Relaxed crystal structures

MnMoO6 (Pc), relaxed in r2SCAN:
{"group": "Pc", "cell": {"a": 5.143, "b": 5.343, "c": 8.519, "beta": 126.34}, "sites": [["Mn", "2a", 0, 0.171, 0], ["Mo", "2a", 0.4808, 0.3319, 0.5015], ["O", "2a", 0.142, 0.4804, 0.4555], ["O", "2a", 0.2223, 0.0374, 0.9477], ["O", "2a", 0.3416, 0.2461, 0.2538], ["O", "2a", 0.6556, 0.2101, 0.7553], ["O", "2a", 0.7435, 0.4258, 0.0533], ["O", "2a", 0.8686, 0.0564, 0.5592]]}

MnMoO6 (Pc), no spin, relaxed in r2SCAN:
{"group": "Pc", "cell": {"a": 5.152, "b": 5.347, "c": 8.541, "beta": 126.43}, "sites": [["Mn", "2a", 0, 0.1709, 0], ["Mo", "2a", 0.4794, 0.3304, 0.5013], ["O", "2a", 0.1423, 0.4805, 0.4559], ["O", "2a", 0.223, 0.0371, 0.9506], ["O", "2a", 0.3315, 0.2449, 0.2508], ["O", "2a", 0.6597, 0.2131, 0.7558], ["O", "2a", 0.7417, 0.4291, 0.0506], ["O", "2a", 0.8587, 0.0526, 0.5535]]}

Cr2IrO6 (P42/mnm), relaxed in r2SCAN:
{"group": "P4_2/mnm", "cell": {"a": 4.452, "c": 8.983}, "sites": [["Ir", "2a", 0, 0, 0], ["Cr", "4e", 0, 0, 0.3342], ["O", "4f", 0.3079, 0.3079, 0], ["O", "8j", 0.3025, 0.3025, 0.3293]]}

CrIrO6 (R-3), relaxed in r2SCAN:
{"group": "R-3", "cell": {"a": 4.794, "c": 12.637}, "sites": [["Ir", "3a", 0, 0, 0], ["Cr", "3b", 0, 0, 0.5], ["O", "18f", 0.2981, 0.3389, 0.0845]]}

CrIrO5 (C2), relaxed in r2SCAN:
{"group": "C2", "cell": {"a": 12.087, "b": 4.613, "c": 5.195, "beta": 101.33}, "sites": [["Cr", "4c", 0.1327, 0.245, 0.0243], ["Ir", "4c", 0.1459, 0.7338, 0.5448], ["O", "2a", 0, 0.0725, 0], ["O", "2b", 0, 0.9057, 0.5], ["O", "4c", 0.0997, 0.4171, 0.7276], ["O", "4c", 0.1059, 0.5327, 0.2221], ["O", "4c", 0.299, 0.4198, 0.1127], ["O", "4c", 0.2992, 0.5661, 0.6257]]}

CrIr2MoO10 (P1), relaxed in r2SCAN:
{"group": "P1", "cell": {"a": 6.58, "b": 4.695, "c": 5.278, "alpha": 90.07, "beta": 101.78, "gamma": 69.22}, "sites": [["Cr", "1a", 0.276, 0.107, 0.028], ["Mo", "1a", 0.7281, 0.3668, 0.9839], ["Ir", "1a", 0.2654, 0.5923, 0.5433], ["Ir", "1a", 0.686, 0.887, 0.4659], ["O", "1a", -0.0118, 0.0728, 0.0013], ["O", "1a", -0.0216, 0.8976, 0.5051], ["O", "1a", 0.1872, 0.3095, 0.7216], ["O", "1a", 0.7773, 0.5195, 0.2906], ["O", "1a", 0.2041, 0.43, 0.2252], ["O", "1a", 0.7711, 0.6539, 0.7929], ["O", "1a", 0.5792, 0.1121, 0.1121], ["O", "1a", 0.382, 0.7121, 0.8846], ["O", "1a", 0.5767, 0.2763, 0.6272], ["O", "1a", 0.3845, 0.8681, 0.3808]]}

CrIr2MoO10 (P1), relaxed in r2SCAN:
{"group": "P1", "cell": {"a": 6.667, "b": 4.686, "c": 5.257, "alpha": 89.39, "beta": 100.87, "gamma": 68.83}, "sites": [["Cr", "1a", 0.278, 0.105, 0.03], ["Ir", "1a", 0.7259, 0.3718, 0.9565], ["Ir", "1a", 0.3178, 0.5712, 0.5298], ["Mo", "1a", 0.76, 0.8547, 0.4553], ["O", "1a", 0.0263, 0.0719, -0.0079], ["O", "1a", 0.0221, 0.8877, 0.4852], ["O", "1a", 0.237, 0.3012, 0.7272], ["O", "1a", 0.8156, 0.5141, 0.2801], ["O", "1a", 0.2327, 0.4208, 0.2101], ["O", "1a", 0.8069, 0.6492, 0.7676], ["O", "1a", 0.6157, 0.0981, 0.1187], ["O", "1a", 0.424, 0.6967, 0.8746], ["O", "1a", 0.6184, 0.2551, 0.607], ["O", "1a", 0.4206, 0.85, 0.3597]]}

CrIr2MoO10 (Pc), relaxed in r2SCAN:
{"group": "Pn", "cell": {"a": 12.479, "b": 4.653, "c": 5.235, "beta": 101.2}, "sites": [["Cr", "2a", 0.142, 0.0117, 0.028], ["Mo", "2a", 0.3922, 0.494, 0.9919], ["Ir", "2a", 0.1702, 0.504, 0.5535], ["Ir", "2a", 0.367, 0.0007, 0.4663], ["O", "2a", 0.02, 0.8513, 0.0091], ["O", "2a", 0.0216, 0.671, 0.5071], ["O", "2a", 0.1236, 0.1866, 0.7403], ["O", "2a", 0.415, 0.6782, 0.2963], ["O", "2a", 0.1281, 0.2965, 0.2268], ["O", "2a", 0.411, 0.806, 0.7952], ["O", "2a", 0.3155, 0.1782, 0.1183], ["O", "2a", 0.2159, 0.6926, 0.8964], ["O", "2a", 0.3174, 0.3346, 0.6349], ["O", "2a", 0.2194, 0.8339, 0.3774]]}

Cr3Ir4MoO20 (P1), relaxed in r2SCAN:
{"group": "P1", "cell": {"a": 6.519, "b": 4.649, "c": 10.485, "alpha": 90.1, "beta": 101.11, "gamma": 69.37}, "sites": [["Cr", "1a", 0.291, 0.109, 0.012], ["Cr", "1a", 0.2576, 0.1161, 0.5105], ["Cr", "1a", 0.7259, 0.3771, 0.4861], ["Mo", "1a", 0.7453, 0.368, 0.9867], ["Ir", "1a", 0.2805, 0.5912, 0.2717], ["Ir", "1a", 0.2834, 0.5922, 0.7686], ["Ir", "1a", 0.6994, 0.8859, 0.2352], ["Ir", "1a", 0.7008, 0.8837, 0.7199], ["O", "1a", 0.0034, 0.0647, 0.9964], ["O", "1a", 0.9922, 0.905, 0.2513], ["O", "1a", 0.2001, 0.3144, 0.8601], ["O", "1a", 0.7947, 0.5209, 0.1409], ["O", "1a", 0.2189, 0.4255, 0.1112], ["O", "1a", 0.7897, 0.6481, 0.8874], ["O", "1a", 0.5949, 0.1122, 0.0562], ["O", "1a", 0.3996, 0.7174, 0.9396], ["O", "1a", 0.5913, 0.2697, 0.8082], ["O", "1a", 0.3979, 0.8632, 0.189], ["O", "1a", -0.011, 0.0813, 0.4986], ["O", "1a", 0.9947, 0.9033, 0.7456], ["O", "1a", 0.1901, 0.3247, 0.3624], ["O", "1a", 0.791, 0.5256, 0.6341], ["O", "1a", 0.2025, 0.4328, 0.6092], ["O", "1a", 0.7806, 0.6513, 0.3926], ["O", "1a", 0.5861, 0.1259, 0.5524], ["O", "1a", 0.3912, 0.723, 0.4402], ["O", "1a", 0.5909, 0.2759, 0.3139], ["O", "1a", 0.394, 0.8703, 0.683]]}
